Relaxed structures: amorphous SiO2/HfO2 with an oxide layer of 50% B and 50% Pb

Each slab has the added oxide between SiO2 below and HfO2 above. Learned potentials melted, quenched and relaxed it. DFT then relaxed only its middle, for up to 12 steps.

A slab (B4Hf24O106Pb4Si24), relaxed in r2SCAN:
162
Lattice="10.5 0 0 0 10.5 0 0 0 29" pbc="T T F"
O 6.786 10.088 5.148
O 4.285 0.281 5.341
O 1.712 0.873 5.276
O 9.535 0.22 5.353
O 4.627 8.132 5.407
O 7.779 2.079 5.707
O 3.583 2.873 5.7
O 4.343 5.45 5.655
O 2.183 6.984 5.723
Si 5.308 9.598 5.759
Si 8.001 0.454 5.886
Si 3.167 1.306 5.909
O 9.868 6.897 6.032
Si 0.483 0.132 6.088
Si 3.774 6.914 6.119
O 8.024 4.979 6.299
O 0.832 9.074 6.361
Si 4.42 4.039 6.483
Si 0.841 7.464 6.511
Si 7.532 3.424 6.631
O 5.934 3.531 6.689
Si 8.569 6.41 6.922
O 7.524 7.674 7.163
O 5.565 9.463 7.356
O 7.997 10.326 7.415
O 0.487 0.898 7.535
O 3.092 1.121 7.514
O 3.866 6.94 7.763
Si 7.041 9.083 7.917
O 8.294 2.97 7.983
O 3.903 4.361 7.997
O 1.005 6.893 8.034
O 9.058 6.115 8.432
Si 1.804 0.98 8.479
Si 3.947 5.738 8.87
Si 10.369 6.701 9.223
O 2.009 10.096 9.292
O 5.504 5.992 9.381
O 1.794 2.205 9.535
Si 8.323 2.423 9.505
O 6.897 8.974 9.509
O 9.438 1.278 9.848
O 10.263 8.097 10.036
O 6.933 1.854 10.187
O 3.03 5.609 10.188
O 8.773 3.638 10.424
O 10.434 5.612 10.436
O 4.329 9.36 10.368
Si 2.81 9.802 10.674
Si 5.864 9.058 10.773
Si 6.101 6.105 10.887
O 7.692 5.885 10.987
Si 2.045 2.112 11.141
Si 9.065 5.03 11.116
Si 9.839 1.089 11.423
O 1.965 8.661 11.447
O 2.826 0.727 11.484
O 5.868 7.605 11.489
Si 0.315 8.565 11.52
O 2.964 3.346 11.634
Si 3.536 4.889 11.575
Si 6.929 1.279 11.731
O 5.173 5.002 11.669
O 10.322 10.102 11.696
O 6.403 10.244 11.737
O 0.566 2.094 11.843
O 8.475 1.338 12.3
O 6.001 2.173 12.701
O 9.327 4.746 12.666
O 10.286 7.71 12.749
O 2.977 5.519 12.919
B 5.683 2.414 14.011
Si 9.712 4.848 14.194
O 4.555 3.096 14.386
Hf 2.905 4.312 14.476
O 0.825 4.82 14.505
Pb 10.29 7.988 14.941
O 9.008 6.078 15.012
O 6.45 1.934 15.079
O 9.283 3.527 15.07
O 4.147 0.209 15.16
B 2.965 10.059 15.288
O 1.772 0.257 15.446
O 2.95 8.677 15.384
O 1.996 2.734 15.466
Pb 8.65 0.886 15.732
O 3.782 5.545 15.672
O 8.281 9.171 15.697
B 1.889 1.466 16.203
Hf 4.117 7.345 16.242
Hf 0.301 3.682 16.398
Hf 5.018 1.452 16.491
O 6.026 7.544 16.535
Pb 7.59 5.431 16.815
O 1.062 5.387 17.025
O 0.728 1.757 17.112
O 3.035 1.325 17.183
O 6.017 0.014 17.321
Hf 7.337 8.869 17.42
O 9.289 3.837 17.82
O 8.521 7.239 18.029
O 3.485 7.1 18.104
O 8.616 10.463 18.115
O 5.23 2.677 18.191
O 2.608 3.767 18.611
Hf 1.903 5.777 18.718
Hf 2.042 1.728 18.9
O 5.575 5.443 19.295
O 1.002 7.779 19.268
O 6.01 8.589 19.302
O 1.209 10.18 19.346
Hf 4.403 3.803 19.626
B 1.764 8.911 19.588
Hf 9.641 0.318 19.738
O 0.308 2.152 19.746
O 0.28 5.327 19.745
Pb 5.84 0.405 19.779
Hf 9.423 3.708 19.785
Hf 9.522 7.063 19.771
Hf 4.731 7.159 19.777
O 3.002 8.774 20.182
O 3.445 1.937 20.286
O 8.361 1.906 20.267
O 8.372 5.434 20.299
O 3.246 5.552 20.317
O 8.871 8.953 20.302
O 4.496 0.188 21.929
O 9.746 0.186 21.927
O 4.496 3.691 21.93
O 9.747 3.687 21.927
O 4.497 7.19 21.929
O 9.746 7.186 21.927
O 1.968 0.189 22.125
O 7.217 0.187 22.123
O 1.968 3.687 22.126
O 7.219 3.687 22.124
O 1.968 7.189 22.124
O 7.217 7.187 22.122
Hf 3.08 1.938 22.413
Hf 8.331 1.937 22.409
Hf 3.081 5.44 22.413
Hf 8.332 5.437 22.409
Hf 3.082 8.939 22.412
Hf 8.331 8.938 22.41
Hf 0.495 0.186 23.514
Hf 5.745 0.186 23.514
Hf 0.494 3.687 23.513
Hf 5.746 3.687 23.515
Hf 0.493 7.186 23.513
Hf 5.744 7.186 23.513
O 1.639 1.937 23.937
O 4.447 1.94 23.887
O 6.889 1.937 23.936
O 9.696 1.94 23.885
O 1.638 5.437 23.935
O 4.447 5.444 23.889
O 6.889 5.436 23.935
O 9.697 5.439 23.886
O 1.639 8.938 23.937
O 4.448 8.94 23.888
O 6.89 8.936 23.933
O 9.697 8.938 23.885

A slab (B4Hf24O106Pb4Si24), relaxed in r2SCAN:
162
Lattice="10.5 0 0 0 10.5 0 0 0 29" pbc="T T F"
O 10.209 9.089 5.249
O 7.659 10.104 5.239
O 9.969 1.146 5.336
O 5.078 9.391 5.314
O 5.818 1.536 5.354
O 4.571 6.675 5.43
O 2.568 8.235 5.449
O 1.618 2.688 5.599
Si 6.171 0 5.815
O 4.926 4.071 5.801
O 2.42 5.132 5.84
Si 9.177 10.267 5.769
Si 4.148 8.184 5.903
O 7.561 3.459 5.988
Si 1.2 8.951 5.963
O 1.77 10.483 5.975
Si 0.911 1.338 6.105
Si 6.017 2.934 6.193
Si 4.015 5.354 6.218
Si 1.333 4.062 6.434
O 10.188 4.301 6.441
Si 8.727 3.839 7.078
O 0.701 8.116 7.267
O 6.209 0.022 7.445
O 9.097 10.41 7.409
O 4.386 8.223 7.526
O 0.667 1.459 7.705
O 5.759 2.565 7.764
O 4.184 5.686 7.827
O 8.077 5.046 7.939
O 1.819 3.884 7.956
O 8.884 2.545 8.051
Si 9.695 1.157 8.295
Si 5.887 1.155 8.555
Si 4.749 7.035 8.586
O 6.361 6.863 8.796
Si 0.97 7.788 8.802
O 1.27 6.211 9.017
O 2.207 8.837 9.177
O 4.578 0.741 9.344
Si 7.097 5.471 9.281
Si 1.599 4.654 9.376
O 7.158 1.128 9.538
O 9.934 0.727 9.813
O 5.796 4.528 9.941
O 10.356 8.209 9.887
O 4.219 7.566 10.05
O 0.326 3.962 10.186
O 3.003 4.672 10.194
O 8.154 5.812 10.464
Si 3.091 8.657 10.526
Si 4.403 4.118 10.827
Si 4.469 0.973 10.94
O 3.986 2.519 11.033
O 8.236 2.883 11.048
Si 7.394 1.466 11.094
O 3.67 10.048 11.285
Si 9.945 0.61 11.421
Si 9.801 3.415 11.366
Si 0.369 8.255 11.45
O 1.998 7.981 11.551
O 5.918 1.109 11.734
O 8.383 0.437 11.854
O 0.211 9.807 11.941
O 10.488 2.048 11.979
Si 8.712 6.043 12.001
O 9.927 7.158 12.129
O 4.609 4.661 12.33
O 9.527 4.648 12.372
O 4.598 7.233 12.946
Pb 6.524 8.459 12.923
O 7.581 6.437 13.027
Si 4.499 5.717 13.563
O 1.276 8.38 14.158
O 3.053 5.972 14.335
Hf 3.292 8.228 14.426
B 0.318 9.246 14.516
O 9.571 8.739 14.69
O 5.179 8.975 14.671
O 0.567 0.103 14.789
O 0.485 3.406 14.817
O 2.954 10.308 14.76
O 5.332 5.285 14.896
B 1.866 0.51 15.04
O 7.762 10.259 15.059
Pb 10.089 5.793 15.205
B 8.367 9.091 15.296
B 1.592 3.111 15.511
Pb 9.196 2.226 15.556
Pb 5.615 0.334 15.701
O 1.987 1.729 15.773
O 8.354 4.428 15.824
O 7.841 8.061 16.04
O 2.39 4.008 16.1
Hf 3.76 5.397 16.323
O 3.075 7.625 16.297
O 5.046 3.783 17.223
Hf 6.954 4.656 17.18
O 0.317 6.675 17.428
O 10.47 2.392 17.493
O 5.562 6.403 17.471
O 5.95 9.583 17.581
O 0.851 9.786 17.737
Hf 7.044 7.898 17.831
Hf 1.839 7.956 17.901
O 3.418 0.248 17.98
Hf 1.768 1.389 18.007
O 2.966 5.886 18.193
O 8.011 6.019 18.241
O 7.671 3.279 18.367
O 2.855 2.773 18.853
O 8.653 8.357 18.921
O 8.637 0.824 19.095
Hf 4.754 2.908 19.081
Hf 9.78 6.392 19.128
Hf 4.712 9.86 19.134
Hf 9.393 2.684 19.164
O 3.359 8.254 19.209
Hf 9.902 9.883 19.233
Hf 4.489 6.475 19.27
O 10.405 4.557 19.6
O 0.669 1.117 19.712
O 5.561 1.15 19.675
O 5.488 4.682 19.721
O 0.603 7.982 19.701
O 5.869 8.038 19.671
O 9.779 2.849 21.336
O 4.529 2.852 21.34
O 4.532 6.35 21.339
O 9.784 6.352 21.339
O 4.532 9.853 21.34
O 9.782 9.854 21.339
O 1.807 2.851 21.538
O 7.058 2.85 21.535
O 1.811 6.349 21.537
O 7.06 6.351 21.534
O 1.81 9.851 21.537
O 7.059 9.851 21.543
Hf 0.697 1.1 21.822
Hf 5.947 1.101 21.825
Hf 0.697 4.601 21.823
Hf 5.946 4.601 21.823
Hf 0.699 8.101 21.823
Hf 5.948 8.1 21.824
Hf 8.534 2.849 22.923
Hf 3.282 2.85 22.927
Hf 3.285 6.349 22.926
Hf 8.533 6.349 22.924
Hf 8.537 9.849 22.927
Hf 3.284 9.851 22.925
O 2.139 1.101 23.349
O 4.58 1.102 23.298
O 9.832 1.101 23.296
O 4.58 4.599 23.296
O 7.388 4.601 23.347
O 9.829 4.6 23.294
O 2.14 8.101 23.348
O 4.581 8.099 23.297
O 9.831 8.102 23.295
O 7.391 1.102 23.351
O 2.138 4.601 23.352
O 7.39 8.098 23.35

A slab (B4Hf24O106Pb4Si24), relaxed in r2SCAN:
162
Lattice="10.5 0 0 0 10.5 0 0 0 30" pbc="T T F"
O 7.376 3.233 5.378
O 6.539 0.26 5.787
Si 7.037 1.801 6.163
O 9.09 5.178 6.279
O 6.461 5.6 6.332
Si 7.638 4.477 6.419
O 8.537 1.467 6.691
O 10.352 9.984 6.748
O 4.227 7.091 6.792
O 5.668 2.308 6.903
O 6.605 8.215 6.851
O 0.634 2.072 6.972
O 10.481 7.232 7.007
Si 6.073 9.755 7.003
O 4.453 9.65 7.14
Si 5.798 6.813 7.162
Si 9.944 0.983 7.278
O 2.06 8.692 7.273
O 3.15 3.108 7.369
O 0.946 4.693 7.38
Si 10.15 5.696 7.404
Si 0.469 8.68 7.524
Si 3.575 8.362 7.61
Si 1.544 3.213 7.709
O 7.687 3.846 7.917
Si 4.573 2.698 8.029
O 6.627 10.364 8.419
O 5.784 6.479 8.769
O 9.738 0.863 8.878
O 5.279 3.87 8.944
O 9.519 5.755 8.897
O 4.537 1.378 8.985
O 0.088 8.867 9.106
O 3.736 7.984 9.199
O 1.504 2.949 9.297
Si 6.876 3.673 9.302
Si 5.978 0.838 9.55
O 6.997 2.095 9.757
Si 10.476 10.332 9.92
Si 4.918 7.133 9.954
O 1.417 0.524 10.279
Si 9.487 5.699 10.521
Si 1.842 2.061 10.6
O 6.765 4.555 10.654
O 4.365 5.892 10.832
O 5.706 10.445 10.843
O 6.039 7.84 10.909
O 9.214 4.124 10.98
O 3.352 2.038 11.172
O 8.48 6.789 11.194
O 0.456 5.656 11.298
O 9.748 10.245 11.36
Si 5.484 4.985 11.606
O 1.026 2.877 11.734
Si 0.073 4.159 11.932
Si 7.096 7.167 11.977
Si 6.053 0.137 12.396
Si 4.124 2.41 12.541
O 4.63 3.936 12.458
O 6.318 5.898 12.643
O 7.609 0.165 12.665
O 5.527 1.624 12.741
Si 9.193 0.322 12.786
O 9.368 1.906 13.087
O 7.263 8.12 13.261
O 5.371 9.558 13.385
O 10.321 4.242 13.527
O 3.246 2.038 13.802
B 6.117 8.54 13.974
O 9.821 10.083 14.072
Si 9.895 2.858 14.315
O 0.623 2.174 15.062
O 5.758 7.999 15.152
Pb 6.869 1.878 15.301
Hf 2.416 1.409 15.432
O 8.708 3.245 15.355
O 2.24 9.934 15.509
Si 9.437 9.675 15.637
O 7.827 9.785 15.735
O 10.087 8.169 15.855
O 2.793 3.268 16.426
Pb 4.148 5.621 16.565
Hf 1.401 8.572 16.586
O 4.089 1.057 16.714
Pb 9.564 5.174 16.727
O 2.41 6.966 16.673
O 10.202 0.005 16.83
O 5.574 2.968 16.762
O 7.629 6.334 16.849
Hf 6.937 8.151 16.783
B 4.623 2.198 17.298
B 1.944 3.04 17.44
O 1.68 1.662 17.787
O 1.35 4.035 18.108
O 5.682 7.432 18.158
O 8.043 9.043 18.314
O 8.319 4.262 18.447
O 1.642 9.416 18.478
Pb 6.753 0.617 18.566
O 5.237 4.899 18.634
O 4.716 9.662 18.576
Hf 3.229 0.326 18.708
O 4.266 2.228 18.716
Hf 10.446 0.79 18.781
O 8.725 1.587 18.767
Hf 7.011 5.863 18.87
O 9.068 6.705 19.127
O 1.034 6.351 19.449
O 0.152 2.522 20
B 10.166 6.388 19.986
Hf 8.519 3.195 20.095
Hf 5.116 3.612 20.118
Hf 1.339 4.257 20.059
Hf 5.175 8.408 20.073
O 6.668 2.269 20.167
Hf 8.497 8.498 20.193
Hf 1.589 8.274 20.282
O 10.179 10.009 20.34
O 6.829 7.274 20.403
O 3.385 7.582 20.367
O 6.743 9.868 20.549
O 3.244 4.45 20.591
O 6.86 4.7 20.615
O 9.996 5.011 20.621
O 3.013 10.35 20.585
O 10.226 7.488 20.933
O 1.479 3.648 22.262
O 4.973 3.649 22.26
O 8.476 3.654 22.256
O 1.474 8.9 22.258
O 4.982 8.901 22.256
O 8.473 8.902 22.259
O 8.476 0.93 22.443
O 4.976 6.176 22.45
O 1.475 0.924 22.458
O 4.979 0.925 22.452
O 1.479 6.174 22.454
O 8.476 6.177 22.451
Hf 3.227 5.059 22.746
Hf 6.725 5.061 22.741
Hf 10.226 5.063 22.741
Hf 3.226 10.312 22.741
Hf 6.728 10.309 22.741
Hf 10.224 10.312 22.742
Hf 1.476 2.397 23.846
Hf 4.978 2.394 23.843
Hf 8.476 2.396 23.837
Hf 1.476 7.646 23.841
Hf 4.978 7.646 23.841
Hf 8.475 7.646 23.842
O 3.226 3.687 24.22
O 6.725 3.686 24.211
O 10.225 3.689 24.213
O 3.226 8.939 24.21
O 6.725 8.938 24.217
O 10.221 8.939 24.214
O 3.228 1.247 24.269
O 6.731 1.245 24.266
O 10.221 1.248 24.269
O 3.228 6.498 24.269
O 6.725 6.495 24.268
O 10.226 6.498 24.267

A slab (B4Hf24O106Pb4Si24), relaxed in r2SCAN:
162
Lattice="10.5 0 0 0 10.5 0 0 0 29" pbc="T T F"
O 6.931 1.698 5.049
O 6.355 4.455 5.278
O 7.755 9.486 5.273
O 8.863 3.273 5.398
O 6.727 7.056 5.548
O 9.401 7.14 5.636
Si 7.271 3.165 5.693
Si 6.895 0.259 5.85
O 0.881 2.665 5.886
Si 8.002 7.991 5.935
O 5.298 10.439 5.853
O 4.234 6.1 5.963
Si 5.842 5.8 6.094
O 1.516 6.285 6.102
O 3.029 1.208 6.471
Si 10.006 3.238 6.535
O 3.01 3.944 6.493
Si 10.464 6.344 6.642
Si 2.876 5.554 6.687
Si 2.219 2.569 6.805
O 10.113 4.796 6.981
Si 4.367 0.51 7.056
O 7.133 3.147 7.306
O 7.339 0.576 7.409
O 8.03 8.326 7.519
O 6.109 5.636 7.681
O 9.803 2.257 7.853
O 5.075 1.674 7.959
O 4.183 9.731 8.018
O 10.271 7.116 8.066
Si 6.678 1.872 8.176
O 2.779 5.827 8.286
O 1.797 2.549 8.385
Si 8.895 7.682 8.724
Si 0.4 1.973 9.006
Si 6.282 6.349 9.122
O 0.415 0.355 9.166
O 5.29 7.632 9.168
O 7.85 6.67 9.406
Si 4.824 9.159 9.407
O 7.008 2.122 9.712
O 9.481 8.652 9.822
Si 2.577 5.568 9.879
O 6.206 9.847 10.02
O 3.492 4.269 10.306
O 1.03 5.344 10.349
O 5.913 5.308 10.275
O 3.539 9.44 10.348
Si 10.182 9.991 10.302
O 0.005 2.506 10.478
O 3.095 6.774 10.829
O 8.835 0.179 10.947
Si 4.812 4.589 11.203
Si 6.83 2.37 11.304
O 0.882 9.552 11.343
Si 7.274 10.099 11.261
Si 2.526 9.601 11.589
O 5.533 3.224 11.707
O 8.206 3.05 11.792
Si 9.804 2.848 11.899
Si 0.501 5.614 11.885
O 6.632 0.912 12.019
O 9.816 6.685 11.968
O 7.418 8.851 12.242
O 2.925 0.407 12.435
O 10.448 4.198 12.467
O 4.417 5.495 12.477
Si 3.217 6.674 12.574
O 2.995 8.394 12.617
O 1.736 6.012 12.881
O 10.096 1.727 13.081
Pb 9.404 8.386 13.132
Pb 4.404 10.011 13.694
O 3.806 6.954 14.23
Si 10.382 2.065 14.632
O 1.342 2.715 14.862
O 9.192 3.073 15.2
B 3.409 6.693 15.465
O 1.431 8.605 15.527
O 2.989 10.498 15.548
O 10.207 0.757 15.623
O 2.458 5.699 15.776
B 2.189 9.501 16.133
Hf 2.121 3.837 16.244
B 9.314 3.527 16.47
O 3.976 7.37 16.533
Pb 6.179 7.944 16.568
O 3.645 2.693 16.794
Pb 0.438 7.088 16.768
B 9.775 0.506 16.904
O 0.092 3.88 16.936
O 9.285 9.76 17.208
O 8.276 3.61 17.342
Hf 3.743 0.64 17.351
O 5.062 9.646 17.417
O 2.342 9.561 17.541
O 9.814 1.412 17.954
O 2.089 4.149 18.425
O 5.348 1.686 18.5
O 2.017 6.983 18.477
O 2.189 1.587 18.568
O 5.429 4.324 18.612
O 5.495 7.164 18.579
Hf 3.694 8.15 18.567
O 9.084 7.487 18.707
Hf 7.016 3.159 18.807
Hf 0.434 2.901 18.861
Hf 3.793 3.197 19.08
Hf 9.099 9.388 19.158
O 7.253 9.932 19.684
O 3.779 9.991 19.66
O 10.493 4.661 19.775
O 7.497 4.72 19.907
O 0.391 9.795 19.894
Hf 1.89 5.811 20.095
Hf 5.601 5.896 20.104
Hf 1.934 0.402 20.249
Hf 5.686 0.48 20.167
Hf 9.021 6.103 20.186
O 3.696 4.728 20.364
O 7.009 2.045 20.483
O 3.731 7.234 20.48
O 3.805 1.897 20.642
O 0.587 1.994 20.591
O 0.329 7.02 20.701
O 7.243 7.083 20.692
O 2.038 0.72 22.262
O 5.54 0.72 22.261
O 9.036 0.714 22.259
O 2.032 5.969 22.26
O 5.538 5.971 22.257
O 9.041 5.964 22.258
O 5.538 3.246 22.448
O 5.537 8.497 22.449
O 2.038 3.245 22.45
O 9.038 3.24 22.454
O 2.038 8.495 22.451
O 9.039 8.491 22.451
Hf 0.288 2.126 22.743
Hf 3.788 2.129 22.743
Hf 7.287 2.127 22.744
Hf 0.287 7.375 22.744
Hf 3.786 7.381 22.74
Hf 7.287 7.378 22.738
Hf 2.037 4.713 23.842
Hf 5.538 4.714 23.839
Hf 9.038 4.712 23.842
Hf 2.038 9.962 23.843
Hf 5.539 9.963 23.842
Hf 9.038 9.96 23.842
O 0.286 0.752 24.214
O 3.788 0.754 24.213
O 7.288 0.754 24.218
O 0.285 6.002 24.219
O 3.786 6.005 24.21
O 7.287 6.005 24.21
O 0.289 3.561 24.269
O 3.788 3.564 24.268
O 7.285 3.564 24.269
O 0.288 8.811 24.27
O 3.789 8.812 24.27
O 7.287 8.812 24.265

A slab (B4Hf24O106Pb4Si24), relaxed in r2SCAN:
162
Lattice="10.5 0 0 0 10.5 0 0 0 29" pbc="T T F"
O 0.493 5.216 5.037
O 2.573 7.153 5.225
O 10.473 7.84 5.48
O 10.097 2.412 5.641
Si 1.056 6.641 5.663
O 5.292 7.533 5.745
O 3.752 9.564 5.777
O 7.954 8.522 5.891
Si 0.107 3.94 6.029
O 7.368 5.939 6.105
Si 3.743 7.962 6.077
O 5.491 1.182 6.244
Si 6.806 7.455 6.361
Si 9.496 8.738 6.433
O 10.063 10.273 6.367
O 2.925 1.389 6.516
Si 4.159 0.345 6.67
Si 9.605 1.288 6.749
O 1.523 3.655 6.734
O 8.011 1.134 6.777
O 6.892 3.44 6.898
O 9.396 4.462 6.967
Si 7.82 4.749 7.131
Si 6.64 1.864 7.175
O 1.114 6.364 7.255
Si 2.595 2.684 7.407
O 3.295 7.754 7.642
O 3.906 3.559 7.726
O 6.683 7.696 7.973
O 9.544 8.254 7.994
O 10.08 1.79 8.243
O 5.128 5.672 8.194
O 4.412 10.347 8.206
Si 2.109 6.927 8.387
O 7.615 5.301 8.649
O 6.284 1.548 8.74
O 2.072 2.208 8.843
Si 4.027 4.717 8.847
Si 6.416 6.373 8.857
O 2.713 5.628 9.131
Si 5.277 0.464 9.436
O 1.222 7.827 9.405
Si 0.595 2.169 9.452
Si 10.096 8.028 9.499
O 0.356 3.575 10.253
O 4.422 4.073 10.263
O 9.443 6.733 10.253
O 6.056 9.85 10.342
O 6.097 6.748 10.351
O 4.249 1.186 10.456
O 9.697 9.274 10.466
O 0.668 1.012 10.565
Si 0.797 4.014 11.779
Si 3.996 4.256 11.82
Si 9.245 6.414 11.847
O 2.365 4.494 11.914
Si 6.148 6.543 11.947
Si 6.254 9.609 11.956
Si 0.975 1.073 12.145
Si 4.085 1.24 12.06
Si 9.382 9.365 12.068
O 10.282 5.208 12.247
O 7.695 6.067 12.225
O 4.925 5.513 12.331
O 7.84 9.862 12.298
O 2.555 0.771 12.469
O 4.295 2.797 12.536
O 5.897 8.089 12.46
O 0.643 2.606 12.65
O 9.61 7.832 12.626
O 5.216 0.196 12.662
O 10.437 10.446 12.755
O 7.965 2.835 14.303
O 6.41 4.695 14.476
B 7.201 3.694 14.977
O 3.894 6.384 15.211
Pb 9.399 1.479 15.302
O 9.13 9.314 15.465
B 2.591 6.162 15.588
O 2.001 4.937 15.712
Pb 3.045 9.267 15.887
Pb 4.851 1.885 15.999
Hf 5.495 5.521 16.049
O 1.851 7.294 16.002
Pb 9.939 7.277 16.097
O 1.365 0.16 16.419
O 7.038 3.579 16.391
O 6.894 6.902 16.474
B 8.386 9.664 16.518
O 7.717 0.388 16.554
O 4.346 3.878 16.6
B 1.568 1.247 17.168
O 2.778 1.956 17.175
Hf 2.443 4.038 17.498
O 8.332 8.975 17.741
O 0.552 1.917 17.866
O 0.352 8.318 17.944
O 3.401 5.794 17.953
O 3.244 8.713 17.996
O 5.663 1.765 18.143
O 0.891 5.361 18.236
O 5.885 5.426 18.217
Hf 7 3.607 18.406
Hf 7.047 7.244 18.445
O 5.927 8.993 18.398
Hf 1.987 7.196 18.486
Hf 7.136 0.215 18.63
O 8.46 4.888 18.634
O 8.255 2.11 18.81
O 3.339 3.639 19.418
O 8.687 7.215 19.642
Hf 9.904 8.861 19.642
O 3.363 0.252 19.741
Hf 10.058 1.697 19.683
Hf 10.009 5.422 19.703
Hf 4.474 5.472 19.727
Hf 4.361 9.018 19.715
Hf 4.373 1.883 19.785
O 8.662 10.456 19.85
O 3.32 7.193 20.06
O 0.622 0.054 20.177
O 5.864 0.243 20.24
O 0.25 3.567 20.208
O 5.869 3.637 20.165
O 5.863 7.067 20.165
O 0.689 7.16 20.202
O 4.677 1.875 21.846
O 9.928 1.872 21.842
O 4.677 5.379 21.848
O 9.929 5.373 21.838
O 4.677 8.875 21.849
O 9.926 8.872 21.839
O 1.957 1.871 22.045
O 7.207 1.871 22.032
O 1.958 5.37 22.042
O 7.207 5.371 22.033
O 1.957 8.873 22.044
O 7.204 8.869 22.04
Hf 0.844 0.12 22.327
Hf 6.092 0.121 22.326
Hf 0.845 3.621 22.327
Hf 6.092 3.621 22.323
Hf 0.845 7.121 22.324
Hf 6.09 7.119 22.331
Hf 3.431 1.871 23.433
Hf 8.678 1.869 23.424
Hf 3.43 5.371 23.434
Hf 8.68 5.369 23.423
Hf 3.43 8.871 23.435
Hf 8.681 8.868 23.425
O 4.729 0.124 23.804
O 7.535 0.122 23.848
O 9.976 0.117 23.798
O 4.727 3.624 23.8
O 7.534 3.619 23.847
O 9.976 3.624 23.798
O 4.727 7.122 23.81
O 9.976 7.119 23.795
O 2.286 0.122 23.858
O 2.285 3.621 23.859
O 2.284 7.122 23.855
O 7.535 7.117 23.853

A slab (B4Hf24O106Pb4Si24), relaxed in r2SCAN:
162
Lattice="10.5 0 0 0 10.5 0 0 0 29" pbc="T T F"
O 1.396 0.926 5.201
O 4.021 1.155 5.243
O 2.792 8.955 5.248
O 6.609 2.054 5.396
O 0.823 3.657 5.506
O 9.337 1.757 5.648
Si 2.76 0.124 5.661
O 4.261 6.503 5.698
O 4.731 3.863 5.771
Si 0.438 2.083 5.891
Si 5.057 2.26 5.929
O 1.676 6.366 6.095
Si 2.963 7.455 6.078
O 9.622 5.495 6.307
Si 7.914 2.068 6.401
Si 0.707 5.04 6.445
Si 5.08 5.308 6.496
O 6.716 5.609 6.509
O 8.079 3.522 7.105
Si 8.201 5.135 7.078
O 2.84 0.066 7.28
O 0.707 1.94 7.473
O 5.08 1.998 7.542
O 7.493 1.018 7.592
O 3.342 8.028 7.556
O 5.368 9.921 7.855
O 1.086 4.467 7.957
O 4.499 5.243 8.025
Si 3.788 9.513 8.049
Si 6.01 0.874 8.271
O 8.447 5.785 8.535
Si 0.792 3.009 8.676
O 9.943 2.533 9.502
Si 4.303 5.758 9.612
O 3.589 9.614 9.636
O 1.994 2.632 9.711
O 6.143 1.229 9.809
Si 8.71 6.535 9.899
O 8.976 8.129 9.892
O 4.649 7.314 10.038
O 2.863 5.476 10.328
O 9.989 5.775 10.549
O 10.289 10.338 10.513
O 5.243 4.856 10.575
Si 9.895 1.424 10.724
O 7.285 3.495 10.81
O 7.397 6.258 10.797
Si 4.247 8.702 10.798
Si 6.958 1.936 11.009
Si 9.639 8.972 11.16
O 8.393 1.291 11.253
Si 1.994 2.222 11.301
Si 6.672 4.906 11.292
O 5.575 9.397 11.522
O 2.677 0.804 11.618
O 0.447 2.056 11.787
O 0.266 7.929 11.791
Si 2.739 5.035 11.913
Si 0.006 6.339 11.98
O 3.148 8.728 11.994
O 2.756 3.416 12.064
O 6.014 1.54 12.267
O 1.303 5.559 12.443
O 8.633 9.223 12.374
Si 5.68 0.009 12.725
Si 2.792 10.146 12.767
O 6.867 4.967 12.908
O 3.821 5.607 12.96
O 9.277 6.024 13.021
O 4.226 0.089 13.487
O 8.922 3.42 13.67
Si 8.301 4.926 13.708
Pb 7.479 8.135 13.9
O 1.707 10.051 13.885
O 6.641 10.219 13.985
B 8.712 2.572 14.716
O 5.137 3.643 14.888
Hf 3.893 5.16 14.892
Pb 10.422 9.8 15.131
O 1.961 4.663 15.231
O 9.574 1.712 15.292
O 8.004 5.334 15.252
O 0.113 6.266 15.338
Pb 5.393 1.314 15.406
B 1.399 5.878 15.406
O 7.527 2.672 15.495
O 5.381 6.312 15.649
O 2.423 6.865 15.608
B 2.289 8.058 16.322
Hf 6.403 4.34 16.402
O 8.463 8.174 16.4
O 3.567 8.579 16.57
Hf 9.326 6.217 16.828
O 1.167 8.591 16.766
O 5.555 9.508 16.898
B 4.216 9.734 17.026
Hf 8.759 2.094 17.23
O 4.487 4.406 17.215
O 9.542 3.99 17.257
Hf 5.456 7.466 17.301
O 9.922 0.264 17.546
O 3.644 0.355 17.504
O 7.129 5.915 17.575
O 6.975 3.099 17.931
O 0.508 5.783 17.963
O 7.416 0.656 18.078
Hf 8.322 9.247 18.17
O 4.08 6.749 18.45
O 9.194 7.417 18.752
O 6.721 8.128 18.869
O 1.633 2.292 19.002
Hf 0.198 4.071 19.024
Hf 4.011 4.83 19.068
O 9.448 2.338 19.227
Hf 0.225 0.756 19.368
Hf 3.464 1.145 19.37
O 4.721 2.733 19.369
Pb 1.135 7.389 19.382
Hf 6.574 1.787 19.52
Hf 7.518 6.338 19.525
O 2.045 4.884 19.844
O 5.354 0.259 19.854
O 9.048 5 19.92
O 5.78 5.178 19.931
O 9.166 10.009 19.926
O 1.983 10.309 19.909
O 0.263 1.101 21.551
O 3.772 1.101 21.553
O 7.262 1.101 21.554
O 3.77 6.349 21.552
O 0.267 6.352 21.55
O 7.264 6.351 21.552
O 0.267 3.821 21.74
O 3.769 3.82 21.742
O 7.271 3.821 21.744
O 0.263 9.072 21.754
O 3.766 9.071 21.751
O 7.261 9.07 21.753
Hf 2.018 4.935 22.029
Hf 5.519 4.938 22.029
Hf 9.018 4.935 22.03
Hf 2.014 10.183 22.035
Hf 5.514 10.188 22.04
Hf 9.011 10.184 22.037
Hf 0.265 2.348 23.134
Hf 3.767 2.349 23.136
Hf 7.267 2.349 23.137
Hf 0.263 7.594 23.14
Hf 3.765 7.595 23.14
Hf 7.261 7.595 23.141
O 2.015 1.049 23.507
O 9.012 1.05 23.51
O 5.515 1.053 23.516
O 2.014 6.296 23.506
O 5.516 6.298 23.511
O 9.015 6.298 23.509
O 2.015 3.491 23.553
O 5.517 3.495 23.555
O 9.019 3.493 23.559
O 2.014 8.738 23.563
O 5.512 8.742 23.569
O 9.011 8.739 23.564
